Relaxed surfaces of TcMgSc8In22S48 (R3)

Miller indices refer to the conventional cell with roughly a = 13.1 Å, c = 35.3 Å. A slab's termination, or an adsorbate's site, needn't be the most stable one. Unless it was free, the lattice is the bulk crystal's, which may come from another functional.

A (0001) slab (22 In, 1 Mg, 48 S, 8 Sc and 1 Tc atoms, net moment 3 μB), relaxed in r2SCAN with the first 32 atoms held:
80
Lattice="13.1026 0 0 -6.5513 11.3472 0 0 0 25.9323" pbc="T T F"
S -0.957 2.041 11.418
S 5.576 2.073 11.444
S 8.519 3.792 11.444
S -1.023 5.48 11.427
S 5.559 5.482 11.444
S 2.317 7.721 11.427
S -1.294 9.494 11.427
S 5.262 9.498 11.418
S -4.305 11.155 11.418
S 1.951 3.771 11.451
S -4.261 7.772 11.451
S 2.31 11.151 11.451
Mg 0 0 12.56
In 6.579 0.005 12.608
In 3.266 5.647 12.608
In 9.809 5.695 12.608
In -0.041 3.744 13.295
In 3.33 9.44 13.295
In -3.288 9.511 13.295
In 6.551 3.782 13.351
S 4.55 0.062 14.394
S 11.18 0.059 14.395
S 1.012 1.636 14.395
S 7.607 1.702 14.407
S 4.222 3.908 14.407
S 10.774 3.91 14.394
S 1.26 5.684 14.386
S 7.825 5.737 14.407
S -2.259 7.414 14.386
S 4.329 7.376 14.394
S 0.999 9.597 14.386
S 7.462 9.653 14.395
S 4.186 0.09 8.37
S 10.749 0.09 8.417
S 1.255 1.993 8.417
S 7.816 2.002 8.432
S 4.377 3.577 8.432
S 10.932 3.581 8.37
S 0.897 5.75 8.424
S 7.46 5.768 8.432
S -2.02 7.696 8.424
S 4.536 7.677 8.37
S 1.124 9.249 8.424
S 7.65 9.264 8.417
In -3.266 5.676 8.784
In 3.269 5.681 8.784
In -0.003 11.338 8.784
In 0 0 8.958
Sc -0.024 3.757 9.687
Sc 6.551 3.782 9.699
Sc 3.31 9.448 9.687
Sc -3.286 9.49 9.687
In 3.264 1.86 10.097
In 9.86 1.897 10.097
In 0 7.565 10.1
In 6.53 7.59 10.097
Sc 3.237 1.88 15.719
Sc 9.856 1.863 15.719
Sc 0 7.565 15.685
Sc 6.561 7.604 15.719
Tc 0 0 15.889
In 6.561 0.01 16.217
In 3.28 5.66 16.217
In 9.813 5.677 16.217
In 0.015 3.78 16.971
In -3.285 9.444 16.971
In 3.27 9.47 16.971
In 6.551 3.782 17.131
S 2.014 0.164 17.263
S 11.954 1.662 17.263
S 5.686 9.521 17.263
S -1.051 5.886 17.426
S 1.979 7.494 17.426
S -0.928 9.314 17.426
S 8.779 0.238 17.457
S 5.221 1.797 17.454
S 2.368 3.625 17.457
S 8.936 3.623 17.454
S 5.497 5.928 17.454
S 8.507 7.484 17.457

A (0001) slab (22 In, 1 Mg, 48 S, 8 Sc and 1 Tc atoms, net moment 3 μB), relaxed in r2SCAN with the first 32 atoms held:
80
Lattice="13.1026 0 0 -6.5513 11.3472 0 0 0 25.9756" pbc="T T F"
S -0.916 5.684 11.373
S 2.087 7.712 11.373
S -1.171 9.298 11.373
S -0.961 2.107 11.481
S 5.588 2.056 11.46
S 1.962 3.786 11.491
S 8.529 3.811 11.46
S 5.538 5.48 11.46
S -4.253 7.754 11.491
S 5.207 9.461 11.481
S -4.246 11.126 11.481
S 2.291 11.153 11.491
In 0 0 12.637
In -3.226 5.692 12.602
In 3.235 5.708 12.602
In -0.009 11.295 12.602
In 0.058 3.735 13.398
In 6.551 3.782 13.367
In -3.346 9.43 13.398
In 3.288 9.53 13.398
S 4.559 0.003 14.365
S 11.118 0.094 14.439
S 1.074 1.671 14.439
S 7.586 1.691 14.402
S 4.223 3.932 14.402
S 10.821 3.947 14.365
S 1.27 5.712 14.423
S 7.845 5.724 14.402
S -2.24 7.391 14.423
S 4.274 7.397 14.365
S 0.969 9.591 14.423
S 7.462 9.581 14.439
S 7.81 1.977 8.45
S 4.358 3.595 8.45
S 7.485 5.776 8.45
S 4.17 0.072 8.452
S 10.72 0.059 8.467
S 1.242 2.034 8.467
S 10.955 3.575 8.452
S 0.9 5.882 8.528
S -1.907 7.627 8.528
S 4.529 7.7 8.452
S 1.007 9.186 8.528
S 7.692 9.254 8.467
In 0 0 8.805
In 6.521 0.009 8.943
In 9.835 5.643 8.943
In 3.299 5.696 8.943
Sc 6.551 3.782 9.72
Sc -0.007 3.836 9.77
Sc -3.225 9.435 9.77
Sc 3.232 9.423 9.77
In 3.27 1.88 10.145
In 9.839 1.892 10.145
Tc 0 7.565 10.085
In 6.544 7.575 10.145
Sc 3.35 1.887 15.804
Sc 9.794 1.957 15.804
Sc 6.511 7.503 15.804
Sc 0 7.565 15.755
In 0 0 16.274
In 6.534 0.047 16.276
In 9.795 5.634 16.276
In 3.326 5.665 16.276
Mg 6.551 3.782 17.078
In 0.002 3.791 17.175
In -3.269 9.45 17.175
In 3.267 9.453 17.175
S 5.249 1.829 17.434
S 8.894 3.631 17.434
S 5.511 5.887 17.434
S 2.217 0.227 17.482
S 8.769 0.238 17.483
S 11.797 1.807 17.482
S 2.373 3.634 17.483
S -1.067 5.921 17.464
S 1.957 7.463 17.464
S 8.512 7.475 17.483
S -0.89 9.311 17.464
S 5.639 9.313 17.482
